Relaxed structures: P63/mmc AuSn(0001) on C2/m Pt3Si(11-1)

7 cells of AuSn(0001) on 4 of Pt3Si(11-1), with [1-540] along [1-10]; the film is strained by −1.8% and −4.4% in the plane and +4.1% along its normal. The learned potential PET-MAD placed the film on the substrate, for up to three pairs of terminations. DFT then relaxed up to 6 Å on each side of the interface, with the rest of the substrate held and the rest of the film rigid, and the same atoms of each slab alone.

The interface (35 Au, 72 Pt, 24 Si and 35 Sn atoms), relaxed in r2SCAN+rVV10:
166
Lattice="10.9789 0 0 5.3688 9.7327 0 0 0 40.32" pbc="T T F"
Pt 2.304 0.436 7.01
Pt 7.793 0.436 7.01
Pt 4.988 5.303 7.01
Pt 10.478 5.303 7.01
Pt 7.788 4.627 7.229
Pt 13.278 4.627 7.229
Pt 10.473 9.493 7.229
Pt 15.962 9.493 7.229
Si 6.675 2.482 7.276
Si 12.165 2.482 7.276
Si 9.36 7.348 7.276
Si 14.849 7.348 7.276
Pt 4.259 2.485 7.466
Pt 9.748 2.485 7.466
Pt 6.943 7.351 7.466
Pt 12.432 7.351 7.466
Si 3.747 4.311 9.078
Si 9.237 4.311 9.078
Si 6.432 9.178 9.078
Si 11.921 9.178 9.078
Pt 6.086 3.842 9.242
Pt 11.575 3.842 9.242
Pt 8.77 8.709 9.242
Pt 14.26 8.709 9.242
Pt 2.306 1.595 9.412
Pt 7.796 1.595 9.412
Pt 4.991 6.461 9.412
Pt 10.48 6.461 9.412
Pt 5.016 1.266 9.915
Pt 10.505 1.266 9.915
Pt 7.7 6.133 9.915
Pt 13.189 6.133 9.915
Pt 2.727 3.638 11.158
Pt 8.216 3.638 11.158
Pt 5.411 8.504 11.158
Pt 10.901 8.504 11.158
Pt 5.386 3.337 11.775
Pt 10.876 3.337 11.775
Pt 8.071 8.203 11.775
Pt 13.56 8.203 11.775
Si 3.914 0.581 11.851
Si 9.404 0.581 11.851
Si 6.599 5.447 11.851
Si 12.088 5.447 11.851
Pt 1.542 1.043 11.966
Pt 7.031 1.043 11.966
Pt 4.226 5.91 11.966
Pt 9.715 5.91 11.966
Pt 3.599 2.229 13.595
Pt 9.088 2.229 13.595
Pt 6.283 7.096 13.595
Pt 11.773 7.096 13.595
Si 6.715 2.692 13.71
Si 12.205 2.692 13.71
Pt 7.931 4.799 13.743
Si 9.4 7.558 13.71
Si 14.889 7.558 13.71
Pt 16.111 9.673 13.737
Pt 13.421 4.806 13.755
Pt 10.613 9.675 13.767
Pt 5.109 4.51 14.394
Pt 10.589 4.488 14.385
Pt 13.266 9.347 14.386
Pt 7.798 9.376 14.382
Pt 11.123 1.979 15.645
Pt 5.619 1.998 15.662
Pt 8.328 6.813 15.664
Pt 13.804 6.843 15.665
Pt 8.341 1.641 16.156
Pt 2.858 1.679 16.225
Pt 5.533 6.515 16.23
Pt 11.024 6.494 16.188
Pt 15.408 9.083 16.249
Pt 12.733 4.246 16.304
Pt 7.26 4.25 16.29
Pt 9.872 9.098 16.306
Si 4.085 3.798 16.426
Si 9.596 3.78 16.442
Si 6.8 8.603 16.384
Si 12.226 8.615 16.419
Pt 0.865 0.62 17.976
Pt 6.335 0.7 18.004
Si 9.47 0.761 18.131
Pt 3.559 5.587 18.069
Si 3.846 0.684 18.224
Pt 9.047 5.533 18.154
Si 6.683 5.676 18.174
Pt 11.071 3.39 18.304
Pt 5.545 3.459 18.294
Si 12.081 5.562 18.251
Pt 13.754 8.297 18.312
Pt 8.212 8.26 18.374
Pt 8.235 2.757 18.64
Pt 11.075 7.631 18.676
Pt 2.806 2.718 18.839
Pt 5.465 7.689 18.798
Au 8.066 0.585 20.297
Au 4.981 1.53 20.325
Au 5.473 5.27 20.361
Au 0.874 1.569 20.474
Au 13.229 5.003 20.458
Au 9.722 3.904 20.578
Au 9.181 6.846 20.625
Sn 14.572 7.381 20.84
Sn 6.969 8.46 20.919
Sn 11.189 8.829 21.067
Sn 7.095 3.334 21.209
Sn 3.011 2.625 21.82
Sn 9.854 1.288 22.226
Sn 11.033 5.476 22.225
Au 5.718 6.575 22.739
Au 13.454 8.955 22.852
Au 1.442 0.685 23.145
Au 5.476 2.069 23.089
Au 13.485 4.956 23.246
Au 9.919 7.794 23.229
Au 9.085 3.665 23.3
Sn 8.164 5.984 24.355
Sn 4.794 4.451 24.538
Sn 5.178 8.576 24.543
Sn 3.801 0.303 24.569
Sn 7.71 1.559 24.629
Sn 11.642 3.063 24.662
Sn 12.38 7.213 24.692
Au 1.445 0.763 26.048
Au 5.349 2.153 26.048
Au 9.253 3.544 26.048
Au 13.157 4.934 26.048
Au 6.082 6.324 26.048
Au 9.985 7.715 26.048
Au 13.889 9.105 26.048
Sn 10.05 1.252 27.501
Sn 2.975 2.643 27.501
Sn 6.879 4.033 27.501
Sn 10.783 5.423 27.501
Sn 14.686 6.814 27.501
Sn 7.611 8.204 27.501
Sn 11.515 9.595 27.501
Au 1.444 0.761 28.954
Au 5.348 2.151 28.954
Au 9.252 3.542 28.954
Au 13.156 4.932 28.954
Au 6.081 6.323 28.954
Au 9.985 7.713 28.954
Au 13.888 9.103 28.954
Sn 3.82 0.271 30.432
Sn 7.723 1.661 30.432
Sn 11.627 3.051 30.432
Sn 4.552 4.442 30.432
Sn 8.456 5.832 30.432
Sn 12.36 7.223 30.432
Sn 5.285 8.613 30.432
Au 1.444 0.766 31.938
Au 5.348 2.157 31.938
Au 9.251 3.547 31.938
Au 13.155 4.938 31.938
Au 6.08 6.328 31.938
Au 9.984 7.718 31.938
Au 13.888 9.109 31.938
Sn 10.051 1.254 33.292
Sn 2.976 2.644 33.292
Sn 6.88 4.035 33.292
Sn 10.784 5.425 33.292
Sn 14.687 6.815 33.292
Sn 7.612 8.206 33.292
Sn 11.516 9.596 33.292

The strained slab of P63/mmc AuSn(0001) alone (35 Au and 35 Sn atoms), relaxed in r2SCAN+rVV10:
70
Lattice="10.9789 0 0 5.3688 9.7327 0 0 0 26.88" pbc="T T F"
Sn 6.06 2.271 6.721
Au 12.379 4.282 6.663
Au 8.63 5.916 7.22
Sn 10.345 8.148 7.16
Au 6.115 4.879 7.437
Sn 3.569 5.638 7.357
Au 8.518 3.124 7.523
Au 11.125 2.182 7.823
Sn 2.82 2.622 8.512
Sn 7.623 8.223 8.623
Sn 10.907 5.381 8.711
Au 4.89 0.922 8.814
Sn 9.227 0.703 8.976
Au 12.364 8.945 8.968
Au 14.655 7.494 9.329
Au 6.485 3.198 9.666
Au 6.139 6.304 9.891
Au 1.279 0.729 10.003
Au 13.404 4.918 10.032
Au 10.03 7.811 10.063
Au 9.35 3.631 10.15
Sn 4.722 4.348 11.442
Sn 8.437 5.925 11.374
Sn 12.487 7.267 11.441
Sn 3.836 0.383 11.459
Sn 7.756 1.596 11.518
Sn 11.712 3.073 11.488
Sn 5.197 8.549 11.467
Au 1.471 0.765 12.914
Au 5.375 2.155 12.914
Au 9.279 3.546 12.914
Au 13.182 4.936 12.914
Au 6.107 6.327 12.914
Au 10.011 7.717 12.914
Au 13.915 9.107 12.914
Sn 10.076 1.254 14.367
Sn 3.001 2.645 14.367
Sn 6.905 4.035 14.367
Sn 10.808 5.426 14.367
Sn 14.712 6.816 14.367
Sn 7.637 8.206 14.367
Sn 11.541 9.597 14.367
Au 1.47 0.763 15.82
Au 5.374 2.154 15.82
Au 9.278 3.544 15.82
Au 13.182 4.934 15.82
Au 6.107 6.325 15.82
Au 10.01 7.715 15.82
Au 13.914 9.105 15.82
Sn 3.845 0.273 17.298
Sn 7.749 1.663 17.298
Sn 11.653 3.054 17.298
Sn 4.578 4.444 17.298
Sn 8.482 5.834 17.298
Sn 12.386 7.225 17.298
Sn 5.31 8.615 17.298
Au 1.47 0.769 18.805
Au 5.373 2.159 18.805
Au 9.277 3.549 18.805
Au 13.181 4.94 18.805
Au 6.106 6.33 18.805
Au 10.01 7.721 18.805
Au 13.914 9.111 18.805
Sn 10.077 1.256 20.159
Sn 3.002 2.647 20.159
Sn 6.905 4.037 20.159
Sn 10.809 5.427 20.159
Sn 14.713 6.818 20.159
Sn 7.638 8.208 20.159
Sn 11.542 9.598 20.159

The interface (35 Au, 72 Pt, 24 Si and 35 Sn atoms), relaxed in r2SCAN+rVV10:
166
Lattice="10.9789 0 0 5.3688 9.7327 0 0 0 40.32" pbc="T T F"
Pt 2.304 0.436 6.826
Pt 7.793 0.436 6.826
Pt 4.988 5.303 6.826
Pt 10.478 5.303 6.826
Pt 7.788 4.627 7.045
Pt 13.278 4.627 7.045
Pt 10.473 9.493 7.045
Pt 15.962 9.493 7.045
Si 6.675 2.482 7.092
Si 12.165 2.482 7.092
Si 9.36 7.348 7.092
Si 14.849 7.348 7.092
Pt 4.259 2.485 7.282
Pt 9.748 2.485 7.282
Pt 6.943 7.351 7.282
Pt 12.432 7.351 7.282
Si 3.747 4.311 8.894
Si 9.237 4.311 8.894
Si 6.432 9.178 8.894
Si 11.921 9.178 8.894
Pt 6.086 3.842 9.058
Pt 11.575 3.842 9.058
Pt 8.77 8.709 9.058
Pt 14.26 8.709 9.058
Pt 2.306 1.595 9.228
Pt 7.796 1.595 9.228
Pt 4.991 6.461 9.228
Pt 10.48 6.461 9.228
Pt 5.016 1.266 9.731
Pt 10.505 1.266 9.731
Pt 7.7 6.133 9.731
Pt 13.189 6.133 9.731
Pt 2.727 3.638 10.974
Pt 8.216 3.638 10.974
Pt 5.411 8.504 10.974
Pt 10.901 8.504 10.974
Pt 5.386 3.337 11.591
Pt 10.876 3.337 11.591
Pt 8.071 8.203 11.591
Pt 13.56 8.203 11.591
Si 3.914 0.581 11.667
Si 9.404 0.581 11.667
Si 6.599 5.447 11.667
Si 12.088 5.447 11.667
Pt 1.542 1.043 11.782
Pt 7.031 1.043 11.782
Pt 4.226 5.91 11.782
Pt 9.715 5.91 11.782
Pt 3.599 2.229 13.411
Pt 9.088 2.229 13.411
Pt 6.283 7.096 13.411
Pt 11.773 7.096 13.411
Si 6.715 2.692 13.526
Si 12.205 2.692 13.526
Si 9.4 7.558 13.526
Si 14.889 7.558 13.526
Pt 7.931 4.801 13.557
Pt 13.434 4.812 13.557
Pt 10.618 9.662 13.567
Pt 16.107 9.678 13.573
Pt 5.112 4.505 14.212
Pt 10.599 4.466 14.154
Pt 7.78 9.377 14.228
Pt 13.284 9.362 14.233
Pt 5.658 1.944 15.462
Pt 11.132 1.998 15.492
Pt 8.279 6.836 15.462
Pt 13.801 6.845 15.491
Pt 10.962 6.449 15.932
Pt 2.877 1.672 16.04
Pt 8.376 1.686 16.02
Pt 5.523 6.55 16.03
Pt 7.27 4.216 16.092
Pt 12.756 4.251 16.088
Pt 9.909 9.072 16.096
Pt 15.436 9.123 16.117
Si 4.104 3.777 16.217
Si 9.613 3.871 16.247
Si 12.254 8.596 16.246
Si 6.804 8.636 16.296
Pt 0.831 0.7 17.889
Pt 6.452 0.691 17.935
Si 4.106 0.782 17.939
Si 6.487 5.478 17.936
Pt 3.507 5.558 17.944
Si 9.4 0.78 18
Si 12.067 5.636 17.964
Pt 8.913 5.661 17.971
Pt 5.531 3.34 18.113
Pt 11.111 3.438 18.097
Pt 13.768 8.308 18.151
Pt 8.238 8.436 18.27
Pt 10.964 7.657 18.361
Pt 8.38 2.803 18.634
Pt 2.83 2.641 18.661
Pt 5.466 7.46 18.693
Sn 2.102 0.564 20.281
Sn 7.602 6.511 20.294
Sn 6.522 1.92 20.422
Sn 3.171 4.739 20.449
Sn 10.294 3.378 20.585
Sn 14.899 8.889 20.562
Sn 11.17 7.655 20.876
Au 3.999 2.313 21.529
Au 4.967 6.549 21.545
Au 7.872 4.073 21.677
Au 10.977 1.066 21.928
Au 11.881 5.248 21.916
Au 8.714 8.352 21.918
Au 12.688 9.582 22.022
Sn 5.525 4.345 23.126
Sn 1.738 2.947 23.295
Sn 9.487 5.853 23.305
Sn 13.523 7.166 23.306
Sn 6.277 8.515 23.331
Sn 4.887 0.373 23.377
Sn 8.739 1.779 23.4
Au 7.928 3.995 24.731
Au 4.845 6.646 24.734
Au 11.158 1.138 24.786
Au 4.086 2.613 24.751
Au 11.876 5.289 24.761
Au 8.707 8.127 24.778
Au 12.626 9.463 24.814
Sn 2.535 0.644 26.222
Sn 6.438 2.034 26.222
Sn 10.342 3.424 26.222
Sn 3.267 4.815 26.222
Sn 7.171 6.205 26.222
Sn 11.075 7.596 26.222
Sn 14.978 8.986 26.222
Au 11.14 1.133 27.675
Au 4.065 2.523 27.675
Au 7.969 3.914 27.675
Au 11.872 5.304 27.675
Au 4.797 6.694 27.675
Au 8.701 8.085 27.675
Au 12.605 9.475 27.675
Sn 4.858 0.23 29.134
Sn 8.762 1.62 29.134
Sn 1.687 3.01 29.134
Sn 5.591 4.401 29.134
Sn 9.495 5.791 29.134
Sn 13.398 7.182 29.134
Sn 6.323 8.572 29.134
Au 11.138 1.123 30.573
Au 4.063 2.514 30.573
Au 7.967 3.904 30.573
Au 11.871 5.294 30.573
Au 4.795 6.685 30.573
Au 8.699 8.075 30.573
Au 12.603 9.466 30.573
Sn 2.534 0.645 32.215
Sn 6.438 2.035 32.215
Sn 10.342 3.426 32.215
Sn 3.267 4.816 32.215
Sn 7.171 6.206 32.215
Sn 11.075 7.597 32.215
Sn 14.978 8.987 32.215
Au 11.141 1.135 33.497
Au 4.066 2.526 33.497
Au 7.969 3.916 33.497
Au 11.873 5.306 33.497
Au 4.798 6.697 33.497
Au 8.702 8.087 33.497
Au 12.606 9.477 33.497

The strained slab of P63/mmc AuSn(0001) alone (35 Au and 35 Sn atoms), relaxed in r2SCAN+rVV10:
70
Lattice="10.9789 0 0 5.3688 9.7327 0 0 0 26.88" pbc="T T F"
Sn 2.481 0.669 6.994
Sn 6.384 2.059 6.994
Sn 10.287 3.448 6.994
Sn 3.213 4.84 6.994
Sn 7.116 6.23 6.995
Sn 11.021 7.622 6.994
Sn 14.924 9.012 6.994
Au 11.088 1.161 8.347
Au 4.012 2.553 8.347
Au 7.915 3.942 8.347
Au 11.818 5.332 8.345
Au 4.743 6.723 8.347
Au 8.648 8.113 8.347
Au 12.552 9.504 8.348
Sn 4.831 0.279 9.773
Sn 8.736 1.669 9.773
Sn 12.639 3.061 9.772
Sn 5.564 4.451 9.773
Sn 9.468 5.84 9.772
Sn 13.37 7.23 9.772
Sn 6.297 8.621 9.773
Au 11.135 1.181 11.277
Au 4.059 2.571 11.277
Au 7.963 3.962 11.277
Au 11.867 5.352 11.277
Au 4.791 6.743 11.277
Au 8.696 8.133 11.277
Au 12.599 9.523 11.277
Sn 2.528 0.677 12.703
Sn 6.432 2.067 12.703
Sn 10.336 3.458 12.703
Sn 3.261 4.848 12.703
Sn 7.165 6.239 12.703
Sn 11.068 7.629 12.703
Sn 14.972 9.019 12.703
Au 11.134 1.166 14.156
Au 4.059 2.557 14.156
Au 7.962 3.947 14.156
Au 11.866 5.338 14.156
Au 4.791 6.728 14.156
Au 8.695 8.118 14.156
Au 12.598 9.509 14.156
Sn 4.852 0.263 15.615
Sn 8.756 1.654 15.615
Sn 1.681 3.044 15.615
Sn 5.585 4.434 15.615
Sn 9.488 5.825 15.615
Sn 13.392 7.215 15.615
Sn 6.317 8.605 15.615
Au 11.132 1.157 17.054
Au 4.057 2.547 17.054
Au 7.96 3.937 17.054
Au 11.864 5.328 17.054
Au 4.789 6.718 17.054
Au 8.693 8.109 17.054
Au 12.597 9.499 17.054
Sn 2.528 0.678 18.696
Sn 6.432 2.069 18.696
Sn 10.336 3.459 18.696
Sn 3.261 4.849 18.696
Sn 7.164 6.24 18.696
Sn 11.068 7.63 18.696
Sn 14.972 9.021 18.696
Au 11.134 1.169 19.978
Au 4.059 2.559 19.978
Au 7.963 3.949 19.978
Au 11.867 5.34 19.978
Au 4.792 6.73 19.978
Au 8.696 8.12 19.978
Au 12.599 9.511 19.978

The interface (35 Au, 72 Pt, 24 Si and 35 Sn atoms), relaxed in r2SCAN+rVV10:
166
Lattice="10.9789 0 0 5.3688 9.7327 0 0 0 40.32" pbc="T T F"
Pt 0.743 0.55 7.057
Pt 6.232 0.55 7.057
Pt 3.427 5.416 7.057
Pt 8.917 5.416 7.057
Si 3.998 1.022 7.19
Si 9.487 1.022 7.19
Si 6.682 5.888 7.19
Si 12.172 5.888 7.19
Pt 5.319 3.171 7.38
Pt 10.809 3.171 7.38
Pt 8.004 8.038 7.38
Pt 13.493 8.038 7.38
Pt 2.534 2.888 7.53
Pt 8.023 2.888 7.53
Pt 5.218 7.754 7.53
Pt 10.708 7.754 7.53
Pt 2.672 0.453 9.056
Pt 8.162 0.453 9.056
Pt 5.357 5.32 9.056
Pt 10.846 5.32 9.056
Si 6.566 2.346 9.377
Si 12.055 2.346 9.377
Si 9.25 7.213 9.377
Si 14.739 7.213 9.377
Pt 5.412 0.145 9.611
Pt 10.901 0.145 9.611
Pt 8.096 5.011 9.611
Pt 13.586 5.011 9.611
Pt 4.169 2.687 9.872
Pt 9.658 2.687 9.872
Pt 6.853 7.553 9.872
Pt 12.343 7.553 9.872
Pt 6.249 3.845 11.314
Pt 11.739 3.845 11.314
Pt 8.934 8.712 11.314
Pt 14.423 8.712 11.314
Pt 2.315 1.568 11.566
Pt 7.804 1.568 11.566
Si 3.87 4.335 11.564
Si 9.359 4.335 11.564
Pt 4.999 6.434 11.566
Pt 10.489 6.434 11.566
Si 6.554 9.202 11.564
Si 12.044 9.202 11.564
Pt 5.026 1.307 12.135
Pt 10.515 1.307 12.135
Pt 7.71 6.173 12.135
Pt 13.199 6.173 12.135
Pt 2.685 3.602 13.42
Pt 8.174 3.602 13.42
Pt 5.369 8.469 13.42
Pt 10.858 8.469 13.42
Pt 5.39 3.37 13.89
Pt 8.064 8.207 13.923
Si 3.842 0.57 13.962
Si 9.33 0.563 13.996
Pt 10.901 3.337 13.971
Si 6.52 5.441 13.973
Si 12.1 5.415 14.042
Pt 13.531 8.221 14.017
Pt 9.721 5.893 14.141
Pt 1.496 1.053 14.226
Pt 6.953 1.09 14.23
Pt 4.151 5.981 14.218
Pt 3.672 2.24 15.661
Pt 9.109 2.213 15.709
Pt 6.295 7.066 15.698
Pt 11.61 7.054 15.835
Si 9.203 7.456 15.921
Si 12.274 2.664 16.021
Pt 7.928 4.718 15.958
Pt 13.397 4.843 16.032
Pt 10.475 9.594 15.983
Pt 15.996 9.627 15.975
Si 6.749 2.563 16.136
Si 14.838 7.503 16.141
Pt 5.183 4.5 16.414
Pt 10.668 4.506 16.544
Pt 7.678 9.315 16.566
Pt 13.252 9.434 16.6
Pt 10.91 2.093 17.819
Pt 5.45 1.788 17.948
Pt 8.088 6.665 17.855
Si 11.572 8.391 17.895
Pt 13.423 6.916 18.046
Pt 2.651 1.773 18.122
Pt 5.191 6.685 18.182
Pt 8.22 2.065 18.306
Si 4.056 3.693 18.268
Si 8.996 4.393 18.318
Si 6.546 8.6 18.511
Pt 9.502 9.102 18.64
Pt 15.207 9.391 18.608
Pt 12.807 4.344 18.714
Pt 10.721 6.176 18.78
Pt 6.624 4.373 18.884
Au 0.917 0.865 20.054
Au 10.483 3.584 20.226
Au 4.135 5.141 20.288
Au 7.889 7.549 20.409
Au 11.533 8.451 20.357
Au 6.48 1.906 20.459
Sn 14.384 7.745 20.501
Au 3.658 1.233 20.626
Sn 9.152 1.27 20.884
Sn 2.166 3.449 21.385
Sn 6.54 4.788 21.521
Sn 10.258 6.17 21.506
Sn 6.663 9.109 22.254
Sn 5.493 0.289 22.456
Au 12.605 7.446 22.646
Au 10.888 3.841 23.017
Au 3.788 5.339 23.02
Au 15.024 9.139 22.953
Au 7.024 2.557 23.129
Au 7.877 6.688 23.075
Au 2.938 1.334 23.282
Sn 11.451 1.555 24.543
Sn 8.548 4.381 24.515
Sn 5.309 7.145 24.541
Sn 4.599 3.117 24.557
Sn 9.277 8.566 24.635
Sn 7.656 0.135 24.668
Sn 12.369 5.739 24.682
Au 3.016 1.08 26.021
Au 6.92 2.471 26.021
Au 10.823 3.861 26.021
Au 3.748 5.252 26.021
Au 7.652 6.642 26.021
Au 11.556 8.032 26.021
Au 15.46 9.423 26.021
Sn 5.39 0.591 27.475
Sn 9.294 1.981 27.475
Sn 2.219 3.372 27.475
Sn 6.122 4.762 27.475
Sn 10.026 6.153 27.475
Sn 13.93 7.543 27.475
Sn 6.855 8.933 27.475
Au 3.017 1.082 28.928
Au 6.92 2.473 28.928
Au 10.824 3.863 28.928
Au 3.749 5.253 28.928
Au 7.653 6.644 28.928
Au 11.557 8.034 28.928
Au 15.46 9.425 28.928
Sn 7.716 0.182 30.406
Sn 11.62 1.573 30.406
Sn 4.545 2.963 30.406
Sn 8.449 4.353 30.406
Sn 12.353 5.744 30.406
Sn 5.278 7.134 30.406
Sn 9.181 8.524 30.406
Au 3.017 1.077 31.912
Au 6.921 2.467 31.912
Au 10.825 3.858 31.912
Au 3.75 5.248 31.912
Au 7.653 6.638 31.912
Au 11.557 8.029 31.912
Au 15.461 9.419 31.912
Sn 5.389 0.589 33.266
Sn 9.293 1.98 33.266
Sn 2.218 3.37 33.266
Sn 6.121 4.761 33.266
Sn 10.025 6.151 33.266
Sn 13.929 7.541 33.266
Sn 6.854 8.932 33.266
